Relaxed surfaces of Pt4Si7 (R-3m)

Miller indices refer to the conventional cell with roughly a = 4.0 Å, c = 76.9 Å. A slab's termination, or an adsorbate's site, needn't be the most stable one. Unless it was free, the lattice is the bulk crystal's, which may come from another functional.

A (10-14) slab (32 Pt and 56 Si atoms), relaxed in r2SCAN with the first 40 atoms held:
88
Lattice="3.9784 0 0 0 26.0265 0 0 0 28.8187" pbc="T T F"
Si 1.989 9.523 11.535
Si 1.989 22.814 11.485
Pt 0 14.21 11.861
Pt 1.989 20.372 11.923
Si 0 0.376 12.008
Si 0 11.831 12.288
Si 1.989 17.865 12.373
Si 1.989 3.964 12.532
Pt 0 23.938 12.45
Si 0 21.455 12.896
Pt 1.989 1.481 12.977
Si 0 7.553 13.055
Si 1.989 13.587 13.14
Si 1.989 25.043 13.419
Pt 0 5.046 13.505
Pt 1.989 11.208 13.566
Si 0 2.605 13.942
Si 0 15.895 13.893
Pt 1.989 8.537 14.045
Si 1.989 19.838 14.352
Si 1.989 6.188 14.466
Pt 1.989 17.49 14.773
Si 0 10.131 14.926
Si 0 23.422 14.876
Pt 1.989 14.818 15.252
Pt 0 20.98 15.314
Si 1.989 0.984 15.4
Si 1.989 12.439 15.679
Si 0 18.473 15.764
Pt 1.989 24.546 15.842
Si 0 4.572 15.923
Si 1.989 22.063 16.287
Pt 0 2.089 16.368
Si 1.989 8.162 16.446
Si 0 14.195 16.531
Si 0 25.651 16.81
Pt 1.989 5.654 16.896
Pt 0 11.816 16.958
Si 1.989 3.213 17.334
Si 1.989 16.503 17.284
Si 0 14.902 7.629
Si 1.989 18.649 7.638
Pt 1.989 16.335 8.235
Si 0 22.242 8.159
Pt 0 19.831 8.561
Pt 1.989 13.662 8.712
Si 1.989 25.799 8.683
Si 1.989 11.28 9.04
Si 0 17.398 9.025
Pt 1.989 23.382 9.077
Si 0 3.335 9.198
Si 1.989 20.931 9.468
Pt 0 0.896 9.6
Si 1.989 6.906 9.798
Si 0 12.93 9.801
Si 0 24.483 10.003
Pt 1.989 4.447 10.13
Pt 0 10.583 10.289
Si 1.989 2.019 10.526
Si 1.989 15.362 10.577
Pt 0 7.935 10.733
Si 0 19.268 10.951
Si 0 5.564 11.071
Pt 0 16.9 11.44
Pt 0 9.127 17.379
Si 0 20.463 17.748
Si 0 6.759 17.868
Pt 0 18.091 18.086
Si 1.989 10.664 18.242
Si 1.989 24.007 18.293
Pt 0 15.443 18.529
Pt 1.989 21.58 18.689
Si 0 1.543 18.815
Si 0 13.096 19.017
Si 1.989 19.121 19.021
Pt 0 25.13 19.219
Si 1.989 5.095 19.351
Si 0 22.692 19.62
Pt 1.989 2.645 19.742
Si 0 8.628 19.794
Si 1.989 14.747 19.779
Si 1.989 0.228 20.136
Pt 1.989 12.364 20.107
Pt 0 6.196 20.257
Pt 1.989 9.692 20.584
Si 0 3.785 20.659
Si 1.989 7.378 21.181
Si 0 11.124 21.19

A (0001) slab (8 Pt and 14 Si atoms), relaxed in r2SCAN with the first 14 atoms held:
22
Lattice="3.9784 0 0 -1.9892 3.4454 0 0 0 38.2513" pbc="T T F"
Pt 1.989 1.148 11.466
Si 0 0 12.402
Si 1.989 1.148 13.989
Pt 0 0 14.883
Si 0 2.297 15.837
Si 0 0 17.43
Pt 0 2.297 18.223
Si 1.989 1.148 19.637
Pt 0 2.297 20.937
Si 0 0 21.776
Si 0 2.297 23.354
Pt 0 0 24.193
Si 1.989 1.148 25.493
Pt 0 0 26.907
Si 0 0 7.351
Pt 0 2.297 8.134
Si 1.989 1.148 8.959
Si 0 2.297 10.586
Si 0 2.297 27.666
Si 0 0 29.301
Pt 0 2.297 30.161
Si 1.989 1.148 30.883

A (10-17) slab (32 Pt and 56 Si atoms), relaxed in r2SCAN with the first 31 atoms held:
88
Lattice="3.9784 0 0 -1.9892 26.8497 0 0 0 27.6795" pbc="T T F"
Pt 1.989 8.422 11.52
Pt 1.989 14.806 11.924
Si 0 18.496 11.97
Si 1.989 22.123 12.035
Si 0 25.749 12.101
Si 0 2.525 12.167
Si 1.989 6.146 12.235
Si 0 10.115 12.193
Si 1.989 12.5 12.648
Si 0 14.35 13.271
Si 1.989 16.734 13.727
Si 0 20.704 13.685
Si 1.989 1.101 13.818
Si 1.989 24.325 13.752
Si 0 4.726 13.884
Si 1.989 8.353 13.949
Pt 0 12.044 13.995
Pt 0 18.427 14.399
Pt 1.989 21.958 14.495
Pt 0 2.319 14.639
Pt 0 25.562 14.567
Pt 1.989 5.923 14.712
Pt 0 9.454 14.808
Pt 0 15.838 15.212
Si 1.989 19.528 15.257
Si 0 23.155 15.323
Si 1.989 26.78 15.389
Si 1.989 3.556 15.455
Si 0 7.178 15.522
Si 1.989 11.147 15.48
Si 0 13.532 15.935
Si 0 18.705 7.144
Si 1.989 22.329 7.185
Si 0 25.935 7.245
Si 0 2.693 7.309
Si 1.989 6.345 7.491
Si 1.989 14.952 7.649
Pt 1.989 19.998 7.916
Pt 0 23.592 7.941
Pt 0 0.329 8.009
Pt 0 16.488 8.047
Pt 1.989 3.925 8.086
Pt 0 7.549 8.323
Si 1.989 17.646 8.695
Si 0 21.204 8.673
Si 1.989 24.798 8.735
Si 1.989 1.556 8.801
Pt 0 13.879 8.807
Si 0 5.178 8.872
Si 1.989 8.843 9.054
Si 0 11.578 9.355
Si 1.989 13.321 10.027
Si 0 0.072 10.446
Si 1.989 19.713 10.361
Si 0 23.308 10.381
Si 1.989 3.693 10.518
Si 0 15.786 10.489
Pt 1.989 10.994 10.648
Si 0 7.342 10.672
Pt 1.989 17.424 11.152
Pt 0 20.918 11.171
Pt 1.989 24.526 11.232
Pt 1.989 1.29 11.299
Pt 0 4.911 11.364
Si 1.989 15.325 16.488
Si 1.989 21.711 16.985
Si 0 2.092 17.137
Pt 1.989 13.004 17.108
Si 0 17.838 17.085
Si 0 25.322 17.068
Si 1.989 5.691 17.212
Si 0 9.289 17.256
Pt 1.989 19.39 17.631
Pt 0 22.956 17.757
Pt 1.989 26.564 17.84
Pt 1.989 3.307 17.911
Pt 0 6.907 17.972
Pt 1.989 10.442 18.01
Pt 1.989 16.767 18.377
Si 0 20.561 18.43
Si 1.989 24.192 18.539
Si 1.989 0.957 18.602
Si 0 11.915 18.631
Si 0 4.566 18.688
Si 1.989 8.185 18.734
Si 1.989 14.433 19.077
Si 0 16.224 19.593
Pt 0 13.869 20.089

A (1 0 -1 10) slab (32 Pt and 56 Si atoms), relaxed in r2SCAN with the first 34 atoms held:
88
Lattice="3.9784 0 0 0 28.0744 0 0 0 26.7863" pbc="T T F"
Pt 1.989 6.087 11.296
Si 0 25.66 11.332
Si 1.989 11.365 11.447
Pt 0 2.5 11.646
Si 0 13.787 11.62
Si 1.989 22.056 11.689
Si 0 7.428 11.953
Si 1.989 15.697 12.022
Pt 1.989 26.984 11.997
Si 0 18.118 12.195
Si 1.989 3.824 12.311
Pt 0 23.396 12.346
Si 0 0.215 12.67
Pt 1.989 19.879 12.665
Pt 1.989 13.491 13.011
Si 1.989 24.682 13.029
Si 0 9.821 13.398
Si 0 21.072 13.388
Si 1.989 6.211 13.758
Pt 1.989 17.402 13.775
Si 0 2.603 14.116
Pt 1.989 11.015 14.121
Pt 0 7.497 14.44
Si 1.989 27.069 14.476
Si 0 12.775 14.591
Pt 1.989 3.909 14.79
Si 1.989 15.196 14.764
Si 0 23.465 14.833
Pt 0 0.319 15.141
Si 1.989 8.838 15.097
Si 0 17.106 15.166
Si 1.989 19.528 15.339
Si 0 5.233 15.455
Pt 1.989 24.806 15.49
Si 0 7.093 7.284
Si 1.989 3.418 7.503
Pt 1.989 14.894 7.905
Si 0 27.879 7.878
Pt 1.989 8.39 7.965
Pt 0 4.742 8.139
Si 1.989 24.283 8.239
Pt 1.989 1.146 8.481
Si 0 9.771 8.498
Si 1.989 12.583 8.453
Si 0 20.673 8.624
Si 1.989 6.084 8.769
Pt 0 25.635 8.862
Si 0 14.439 8.98
Si 0 2.464 9.108
Si 1.989 16.985 9.154
Pt 1.989 22.042 9.224
Si 1.989 26.936 9.479
Pt 0 18.518 9.623
Pt 0 12.1 9.741
Si 0 23.344 9.834
Si 1.989 19.759 10.216
Si 1.989 8.459 10.316
Si 0 4.787 10.571
Pt 0 16.056 10.791
Si 1.989 1.19 10.922
Pt 0 9.664 11.023
Pt 0 21.229 15.763
Si 1.989 1.629 15.864
Pt 0 14.837 15.995
Si 0 26.106 16.215
Si 1.989 22.435 16.47
Si 1.989 11.134 16.571
Si 0 7.549 16.952
Pt 0 18.794 17.045
Pt 0 12.376 17.164
Si 1.989 3.957 17.308
Pt 1.989 8.852 17.562
Si 1.989 13.908 17.632
Si 0 0.355 17.678
Si 0 16.454 17.806
Pt 0 5.258 17.924
Si 1.989 24.81 18.017
Si 0 10.22 18.162
Pt 1.989 1.673 18.305
Si 1.989 18.31 18.334
Si 0 21.122 18.288
Si 1.989 6.61 18.547
Pt 0 26.151 18.647
Pt 1.989 22.504 18.821
Si 0 3.014 18.908
Pt 1.989 15.999 18.881
Si 1.989 27.476 19.283
Si 0 23.8 19.503

A (1 0 -1 19) slab (32 Pt and 56 Si atoms), relaxed in r2SCAN:
88
Lattice="3.9784 0 0 -1.9892 33.6514 0 0 0 26.7949" pbc="T T F"
Si 0 5.586 7.265
Pt 1.989 6.944 7.605
Si 0 8.294 7.857
Si 1.989 2.199 8.533
Si 1.989 27.177 8.644
Pt 0 3.611 8.8
Pt 0 28.651 8.988
Si 1.989 5.06 9.063
Si 1.989 30.08 9.11
Si 0 14.509 9.424
Si 1.989 15.881 9.411
Pt 0 12.187 9.515
Si 1.989 8.056 9.74
Si 1.989 32.428 9.676
Si 0 23.681 9.879
Pt 1.989 0.236 10.029
Pt 0 9.417 10.088
Pt 1.989 25.183 10.099
Si 0 1.69 10.334
Si 1.989 11.122 10.305
Si 0 26.616 10.352
Pt 1.989 17.944 10.751
Pt 1.989 13.802 10.934
Si 0 4.624 11.028
Si 0 29.398 11.213
Pt 1.989 6.1 11.317
Pt 0 21.909 11.497
Si 1.989 20.272 11.561
Si 0 7.584 11.7
Si 1.989 23.274 11.7
Pt 1.989 30.783 11.656
Si 0 32.21 11.822
Si 1.989 15.886 12.044
Si 0 17.947 12.012
Si 1.989 1.236 12.312
Si 0 10.355 12.369
Si 1.989 25.944 12.409
Pt 0 2.685 12.626
Pt 0 27.406 12.728
Pt 1.989 11.751 12.776
Si 0 13.417 12.824
Si 1.989 4.16 12.918
Si 1.989 28.836 13.157
Pt 0 15.933 13.369
Pt 0 19.952 13.426
Si 1.989 7.05 13.638
Si 1.989 31.726 13.877
Si 0 22.468 13.971
Pt 1.989 24.135 14.019
Pt 0 8.48 14.067
Pt 0 33.201 14.169
Si 1.989 9.942 14.386
Si 0 25.531 14.426
Si 0 0.998 14.483
Si 0 17.939 14.783
Si 1.989 20 14.751
Si 0 3.676 14.973
Pt 1.989 5.103 15.139
Si 1.989 12.611 15.095
Si 0 28.302 15.095
Si 1.989 15.614 15.234
Pt 0 13.977 15.298
Pt 1.989 29.785 15.478
Si 0 6.487 15.582
Si 0 31.261 15.767
Pt 1.989 22.083 15.861
Pt 1.989 17.941 16.044
Si 0 9.269 16.443
Si 1.989 0.544 16.461
Si 1.989 24.763 16.49
Pt 1.989 10.703 16.696
Pt 0 26.469 16.707
Pt 0 1.999 16.766
Si 0 12.204 16.915
Si 1.989 3.458 17.119
Si 1.989 27.83 17.055
Pt 0 23.699 17.28
Si 1.989 20.004 17.384
Si 0 21.377 17.371
Si 1.989 5.805 17.685
Si 1.989 30.826 17.732
Pt 0 7.234 17.807
Pt 0 32.274 17.995
Si 1.989 8.708 18.151
Si 0 0.035 18.262
Si 0 27.591 18.938
Pt 1.989 28.941 19.19
Si 0 30.3 19.53

A (10-11) slab (32 Pt and 56 Si atoms), relaxed in r2SCAN with the first 51 atoms held:
88
Lattice="3.9784 0 0 -1.9892 25.6436 0 0 0 30.7147" pbc="T T F"
Si 0 23.154 11.545
Pt 0 20.676 11.656
Si 0 18.132 11.771
Si 0 13.79 11.965
Pt 0 11.376 12.073
Pt 0 8.664 12.195
Si 0 6.281 12.302
Si 0 0.999 12.539
Pt 1.989 24.141 12.651
Si 1.989 21.621 12.764
Si 1.989 15.978 13.017
Si 1.989 10.128 13.279
Si 1.989 4.486 13.532
Pt 1.989 1.966 13.645
Si 0 25.108 13.757
Si 0 19.826 13.994
Pt 0 17.443 14.101
Pt 0 14.731 14.222
Si 0 12.316 14.33
Si 0 7.975 14.525
Pt 0 5.43 14.639
Si 0 2.952 14.75
Si 1.989 23.309 14.987
Pt 1.989 20.831 15.098
Si 1.989 18.286 15.212
Si 1.989 13.944 15.407
Pt 1.989 11.53 15.515
Pt 1.989 8.818 15.637
Si 1.989 6.435 15.744
Si 1.989 1.153 15.981
Pt 0 24.295 16.093
Si 0 21.775 16.206
Si 0 16.133 16.459
Si 0 10.282 16.721
Si 0 4.64 16.974
Pt 0 2.12 17.087
Si 1.989 25.262 17.199
Si 1.989 19.98 17.436
Pt 1.989 17.597 17.543
Pt 1.989 14.885 17.664
Si 1.989 12.471 17.772
Si 1.989 8.129 17.967
Pt 1.989 5.584 18.081
Si 1.989 3.106 18.192
Si 0 23.463 18.429
Pt 0 20.985 18.54
Si 0 18.44 18.654
Si 0 14.099 18.849
Pt 0 11.684 18.957
Pt 0 8.973 19.079
Si 0 6.589 19.186
Si 0 19.484 7.277
Pt 0 17.116 7.743
Pt 1.989 20.514 8.238
Si 1.989 22.967 8.17
Si 1.989 17.994 8.453
Si 1.989 0.806 9.156
Pt 0 23.988 9.218
Si 0 21.508 9.293
Si 0 15.744 9.756
Pt 0 1.805 10.217
Si 0 4.285 10.151
Si 1.989 24.974 10.284
Si 1.989 19.702 10.566
Pt 1.989 17.314 10.821
Pt 1.989 14.605 10.862
Si 1.989 12.231 10.998
Pt 1.989 5.273 11.22
Si 1.989 7.754 11.172
Si 1.989 2.808 11.28
Si 0 1.277 19.447
Pt 1.989 24.442 19.512
Si 1.989 21.984 19.567
Si 1.989 16.139 19.828
Si 1.989 10.367 20.101
Pt 1.989 2.258 20.508
Si 1.989 4.746 20.45
Si 0 25.45 20.577
Pt 0 15.202 20.925
Si 0 12.777 21.18
Si 0 8.196 21.392
Pt 0 5.73 21.493
Si 0 3.28 21.568
Pt 1.989 11.888 22.144
Si 1.989 14.309 22.13
Pt 1.989 9.165 22.317
Si 1.989 6.78 22.576
Si 0 10.534 23.053

A (1 0 -1 19) slab (32 Pt and 56 Si atoms), relaxed in r2SCAN:
88
Lattice="3.9784 0 0 -1.9892 33.6514 0 0 0 24.5624" pbc="T T F"
Si 0 9.261 7.261
Si 1.989 28.367 7.439
Si 0 19.478 7.496
Si 1.989 3.653 7.605
Pt 1.989 20.991 7.794
Si 0 22.436 7.819
Pt 0 29.84 7.815
Si 1.989 31.306 7.919
Pt 0 5.044 7.967
Si 1.989 6.511 8.06
Pt 1.989 9.107 8.397
Si 0 24.781 8.444
Si 0 0.036 8.52
Pt 1.989 13.579 8.629
Pt 1.989 26.284 8.781
Pt 1.989 1.508 8.929
Pt 0 17.585 9.022
Si 1.989 15.988 9.06
Si 1.989 18.931 9.095
Si 0 27.763 9.1
Si 0 2.996 9.254
Si 1.989 11.307 9.522
Si 0 13.371 9.77
Si 1.989 21.682 10.044
Si 0 30.591 10.037
Si 0 5.953 10.149
Si 0 9.025 10.135
Pt 0 23.1 10.383
Pt 1.989 7.342 10.513
Si 1.989 24.536 10.518
Pt 1.989 31.991 10.452
Si 0 33.43 10.653
Pt 0 15.631 10.967
Pt 0 11.302 11.061
Si 1.989 27.07 11.161
Si 1.989 2.416 11.262
Pt 1.989 19.646 11.378
Pt 0 28.512 11.48
Pt 0 3.858 11.574
Si 0 18.019 11.669
Si 0 21.023 11.784
Si 1.989 5.344 11.898
Si 1.989 29.955 11.856
Si 0 13.566 12.271
Si 1.989 15.617 12.292
Si 0 23.84 12.665
Si 1.989 32.88 12.707
Si 1.989 8.161 12.779
Si 1.989 11.164 12.894
Pt 1.989 25.325 12.988
Pt 1.989 0.672 13.083
Pt 0 9.537 13.185
Si 0 26.767 13.3
Si 0 2.113 13.401
Pt 1.989 17.881 13.501
Pt 1.989 13.552 13.595
Si 0 29.405 13.909
Si 0 4.647 14.045
Pt 0 21.841 14.049
Pt 1.989 30.843 14.11
Pt 1.989 6.084 14.179
Si 1.989 20.159 14.428
Si 1.989 23.23 14.414
Si 0 7.501 14.518
Si 0 32.244 14.525
Si 1.989 15.813 14.793
Si 0 17.876 15.04
Si 1.989 26.187 15.309
Si 1.989 1.42 15.462
Si 0 10.252 15.467
Pt 1.989 11.598 15.54
Si 0 13.195 15.502
Pt 0 27.676 15.633
Pt 0 2.9 15.781
Pt 0 15.604 15.933
Si 1.989 29.148 16.043
Si 1.989 4.403 16.119
Pt 0 20.076 16.166
Si 0 22.672 16.503
Pt 1.989 24.139 16.596
Si 1.989 31.529 16.643
Si 1.989 6.747 16.743
Pt 0 32.995 16.748
Pt 0 8.192 16.769
Si 0 25.531 16.957
Si 0 0.817 17.124
Si 1.989 9.705 17.066
Si 1.989 19.923 17.302

A (1 0 -1 22) slab (40 Pt and 70 Si atoms), relaxed in r2SCAN with the first 36 atoms held:
110
Lattice="3.9784 0 0 0 35.9812 0 0 0 26.0419" pbc="T T F"
Si 0 24.42 11.2
Si 1.989 3.044 11.312
Si 1.989 6.229 11.398
Pt 1.989 25.893 11.36
Pt 1.989 12.698 11.469
Si 0 27.352 11.534
Pt 0 4.415 11.573
Pt 0 17.05 12.016
Pt 1.989 8.767 12.12
Si 0 30.095 12.055
Si 1.989 15.237 12.191
Pt 1.989 31.554 12.229
Si 1.989 18.421 12.277
Si 0 33.027 12.389
Si 1.989 21.168 12.794
Si 0 12.907 12.876
Pt 0 22.654 12.941
Si 0 35.769 12.911
Pt 1.989 1.231 13.101
Si 1.989 24.097 13.131
Si 0 2.717 13.248
Si 1.989 10.977 13.166
Si 1.989 26.839 13.653
Si 0 5.464 13.765
Pt 0 28.312 13.813
Si 0 8.648 13.851
Pt 0 15.117 13.922
Pt 1.989 6.835 14.026
Si 1.989 29.771 13.987
Pt 1.989 19.469 14.469
Si 1.989 32.514 14.508
Pt 0 11.187 14.573
Si 0 17.656 14.644
Si 0 20.84 14.73
Pt 0 33.973 14.682
Si 1.989 35.446 14.842
Si 1.989 14.151 7.226
Si 0 25.288 7.25
Pt 1.989 26.811 7.448
Si 0 28.292 7.417
Si 1.989 11.26 7.468
Pt 0 12.846 7.532
Si 1.989 16.449 7.833
Si 0 8.234 7.949
Si 0 30.76 7.875
Si 1.989 6.936 8.003
Pt 0 17.939 8.124
Si 1.989 19.414 8.131
Pt 1.989 32.308 8.218
Si 0 33.861 8.29
Pt 1.989 4.66 8.427
Si 1.989 21.852 8.589
Si 0 0.414 8.755
Pt 0 23.393 8.868
Pt 0 10.467 8.969
Si 1.989 24.9 9.009
Pt 1.989 1.912 9.113
Si 0 3.577 9.116
Si 1.989 27.692 9.607
Pt 1.989 14.771 9.709
Si 0 16.133 9.73
Pt 0 6.48 9.801
Si 0 12.907 9.909
Pt 0 29.113 9.853
Si 1.989 30.584 9.885
Si 0 18.816 10.348
Si 1.989 10.519 10.387
Si 1.989 33.315 10.388
Pt 1.989 20.229 10.572
Si 0 21.703 10.617
Si 0 8.671 10.664
Pt 0 34.73 10.688
Si 1.989 0.233 10.787
Si 0 23.652 15.254
Si 1.989 2.181 15.425
Si 1.989 15.213 15.378
Pt 1.989 25.136 15.354
Pt 0 3.655 15.47
Si 1.989 5.068 15.694
Si 0 13.365 15.655
Si 0 26.551 15.654
Si 1.989 10.978 16.133
Pt 1.989 17.404 16.241
Si 0 29.281 16.157
Pt 1.989 30.753 16.189
Si 1.989 7.751 16.312
Pt 0 9.113 16.333
Si 0 32.174 16.435
Si 1.989 20.307 16.926
Pt 0 21.972 16.929
Si 0 34.966 17.033
Pt 1.989 13.417 17.073
Pt 1.989 0.492 17.174
Si 1.989 23.47 17.287
Si 0 2.033 17.453
Pt 0 19.224 17.615
Si 1.989 26.005 17.752
Pt 0 27.558 17.824
Si 0 4.47 17.911
Pt 1.989 5.946 17.918
Si 0 16.949 18.039
Si 1.989 15.651 18.093
Si 0 7.436 18.209
Si 1.989 29.105 18.167
Pt 1.989 11.039 18.509
Si 0 12.625 18.574
Si 1.989 31.573 18.625
Pt 0 33.055 18.594
Si 0 9.734 18.816
Si 1.989 34.578 18.792

A (1 0 -1 22) slab (40 Pt and 70 Si atoms), relaxed in r2SCAN with the first 46 atoms held:
110
Lattice="3.9784 0 0 0 35.9812 0 0 0 28.2641" pbc="T T F"
Si 0 16.001 11.499
Si 1.989 30.607 11.612
Si 0 18.748 12.016
Si 1.989 10.488 12.098
Si 1.989 33.35 12.133
Pt 1.989 20.235 12.163
Pt 0 34.793 12.323
Si 0 8.558 12.388
Si 0 21.677 12.353
Si 1.989 0.297 12.47
Si 0 24.42 12.875
Si 1.989 3.044 12.987
Pt 1.989 25.893 13.035
Si 1.989 6.229 13.073
Pt 1.989 12.698 13.144
Pt 0 4.415 13.248
Si 0 27.352 13.209
Pt 0 17.05 13.691
Si 0 30.095 13.73
Pt 1.989 8.767 13.795
Si 1.989 15.237 13.867
Pt 1.989 31.554 13.904
Si 1.989 18.421 13.952
Si 0 33.027 14.065
Si 1.989 21.168 14.469
Si 0 12.907 14.551
Pt 0 22.654 14.616
Si 0 35.769 14.586
Pt 1.989 1.231 14.776
Si 1.989 10.977 14.841
Si 1.989 24.097 14.807
Si 0 2.717 14.923
Si 1.989 26.839 15.328
Si 0 5.464 15.44
Si 0 8.648 15.526
Pt 0 28.312 15.488
Pt 0 15.117 15.597
Pt 1.989 6.835 15.701
Si 1.989 29.771 15.662
Pt 1.989 19.469 16.144
Pt 0 11.187 16.248
Si 1.989 32.514 16.183
Si 0 17.656 16.32
Si 0 20.84 16.405
Pt 0 33.973 16.357
Si 1.989 35.446 16.518
Si 0 14.091 7.19
Si 0 17.086 7.325
Pt 1.989 15.624 7.368
Si 0 19.472 7.845
Pt 1.989 21.01 8.178
Si 0 22.552 8.24
Pt 1.989 8.362 8.583
Si 0 25.046 8.671
Pt 0 12.337 8.832
Si 1.989 10.781 8.918
Si 1.989 13.726 8.922
Pt 1.989 26.591 9.057
Si 0 28.199 9.11
Si 1.989 16.418 9.581
Si 0 30.751 9.558
Si 0 8.267 9.728
Pt 0 17.803 9.807
Si 1.989 19.271 9.837
Si 1.989 6.375 9.892
Si 0 33.909 9.946
Pt 1.989 32.338 9.961
Si 0 0.46 10.413
Si 1.989 21.995 10.359
Pt 0 23.412 10.647
Si 1.989 24.878 10.72
Pt 1.989 2.016 10.804
Pt 0 10.441 10.829
Si 0 3.556 10.892
Pt 0 6.297 11.227
Pt 1.989 14.624 11.213
Si 1.989 27.67 11.194
Si 0 12.958 11.328
Pt 0 29.095 11.502
Si 1.989 15.318 16.991
Si 0 23.671 16.96
Si 1.989 2.217 17.098
Pt 1.989 25.173 17.112
Pt 0 3.686 17.157
Si 0 13.372 17.229
Si 1.989 5.094 17.389
Si 0 26.733 17.437
Si 0 29.234 17.857
Pt 1.989 30.785 17.855
Si 1.989 7.753 18.003
Pt 0 9.135 18.002
Si 1.989 10.755 17.956
Pt 1.989 17.539 18.161
Si 0 32.344 18.263
Pt 1.989 13.377 18.509
Si 1.989 20.302 18.497
Pt 0 21.792 18.54
Pt 1.989 0.466 18.724
Si 1.989 23.268 18.723
Si 0 34.888 18.698
Si 0 2.02 19.103
Si 0 17.425 19.515
Si 0 4.473 19.587
Pt 1.989 5.982 19.619
Si 1.989 15.539 19.644
Si 0 7.523 19.931
Si 0 12.995 20.18
Pt 1.989 11.25 20.276
Si 0 9.88 20.455
Pt 0 15.373 20.764

A (1 0 -1 25) slab (40 Pt and 70 Si atoms), relaxed in r2SCAN with the first 44 atoms held:
110
Lattice="3.9784 0 0 -1.9892 38.4788 0 0 0 26.589" pbc="T T F"
Si 1.989 10.573 11.207
Si 1.989 32.152 11.173
Pt 0 33.619 11.254
Si 1.989 35.099 11.32
Pt 0 14.753 11.698
Si 1.989 37.869 11.665
Pt 1.989 0.842 11.763
Si 0 2.335 11.815
Si 0 8.292 12.039
Pt 1.989 19.131 11.966
Si 0 20.516 12.139
Si 0 5.109 12.156
Pt 1.989 6.494 12.329
Si 0 17.333 12.257
Si 0 23.29 12.48
Pt 1.989 24.783 12.532
Pt 0 10.872 12.598
Si 0 26.235 12.63
Si 0 29.005 12.975
Pt 1.989 30.485 13.041
Si 1.989 15.052 13.088
Si 0 31.952 13.122
Si 0 13.144 13.501
Si 0 34.723 13.467
Pt 1.989 36.19 13.548
Si 0 37.67 13.614
Si 1.989 1.961 13.959
Pt 1.989 17.324 13.991
Pt 0 3.413 14.057
Si 1.989 4.906 14.109
Si 1.989 10.863 14.332
Pt 0 21.702 14.26
Si 1.989 7.68 14.45
Si 1.989 23.087 14.433
Pt 0 9.065 14.623
Si 1.989 19.903 14.55
Si 1.989 25.861 14.774
Pt 0 27.353 14.826
Pt 1.989 13.443 14.891
Si 1.989 28.805 14.924
Si 1.989 31.576 15.269
Pt 0 33.056 15.335
Si 0 17.622 15.382
Si 1.989 34.523 15.416
Si 0 15.782 7.414
Pt 0 10.28 7.455
Pt 1.989 14.43 7.691
Si 0 18.165 7.785
Si 0 12.698 7.878
Si 0 21.218 7.938
Pt 1.989 19.719 8
Si 0 23.688 8.241
Pt 1.989 25.244 8.51
Si 0 26.823 8.476
Si 1.989 10.171 8.583
Si 0 8.314 8.831
Si 0 29.377 8.754
Si 0 32.553 8.96
Pt 1.989 30.977 9.061
Si 0 35.117 9.233
Si 0 38.287 9.454
Pt 1.989 12.407 9.57
Pt 1.989 36.724 9.551
Si 1.989 18.059 9.728
Si 1.989 2.371 9.754
Pt 0 16.683 9.817
Pt 0 3.946 10.041
Si 1.989 5.486 10.036
Si 1.989 15.059 9.979
Pt 1.989 8.267 10.175
Si 1.989 20.754 10.166
Pt 0 22.176 10.311
Si 1.989 23.638 10.287
Si 1.989 26.413 10.6
Pt 0 27.854 10.807
Si 1.989 29.334 10.787
Si 0 12.509 10.854
Si 1.989 15.687 15.735
Pt 1.989 0.341 15.782
Si 1.989 37.34 15.802
Si 0 1.783 15.989
Si 0 4.558 16.302
Pt 1.989 6.02 16.278
Si 0 7.441 16.423
Pt 0 19.928 16.414
Pt 1.989 24.249 16.548
Si 0 13.137 16.61
Si 0 22.709 16.553
Pt 1.989 11.512 16.772
Si 0 25.825 16.835
Si 0 10.136 16.861
Pt 0 15.788 17.019
Pt 1.989 29.95 17.038
Si 0 28.387 17.135
Si 0 31.558 17.356
Pt 1.989 35.698 17.528
Si 0 34.121 17.629
Si 1.989 19.882 17.758
Si 0 37.297 17.835
Si 0 18.024 18.006
Si 1.989 1.373 18.113
Pt 0 2.952 18.079
Si 1.989 4.507 18.348
Pt 0 8.477 18.589
Si 1.989 6.977 18.651
Si 1.989 15.497 18.711
Si 1.989 10.031 18.804
Pt 0 13.765 18.898
Pt 1.989 17.916 19.134
Si 1.989 12.414 19.175
